Relaxed structures: Fm-3m Ir(100) on Fm-3m LiH(100)

1 cell of Ir(100) on 1 of LiH(100), with [01-1] along [011]; the film is strained by +4.1% and +4.1% in the plane and −2.8% along its normal. The learned potential PET-MAD placed the film on the substrate, for up to three pairs of terminations. DFT then relaxed up to 6 Å on each side of the interface, with the rest of the substrate held and the rest of the film rigid, and the same atoms of each slab alone.

The interface (H9Ir7Li9), relaxed in r2SCAN+rVV10:
25
Lattice="2.822 0 0 0 2.822 0 0 0 43.2" pbc="T T F"
H 1.411 1.412 7.28
Li 2.821 2.821 7.343
H 0.001 0.001 9.266
Li 1.409 1.412 9.263
Li 0 0 11.245
H 1.411 1.411 11.245
H 0 0 13.24
Li 1.411 1.411 13.24
Li 0 0 15.236
H 1.411 1.411 15.236
H 0 0 17.231
Li 1.411 1.411 17.231
Li 0.001 0 19.215
H 1.412 1.411 19.223
H 0.002 0.001 21.222
Li 1.413 1.412 21.185
H 1.415 1.412 23.216
Li 0.004 0.001 23.258
Ir 1.415 1.412 24.876
Ir 0.004 0.001 26.713
Ir 1.415 1.412 28.561
Ir 0.004 0.001 30.43
Ir 1.416 1.412 32.303
Ir 0.006 2.821 34.184
Ir 1.419 1.408 35.921

The strained slab of Fm-3m Ir(100) alone (Ir7), relaxed in r2SCAN+rVV10:
7
Lattice="2.822 0 0 0 2.822 0 0 0 24" pbc="T T F"
Ir 1.416 1.413 6.528
Ir 0.004 0.002 8.255
Ir 1.416 1.413 10.129
Ir 0.004 0.002 11.999
Ir 1.416 1.413 13.873
Ir 0.006 0 15.754
Ir 1.419 1.409 17.49
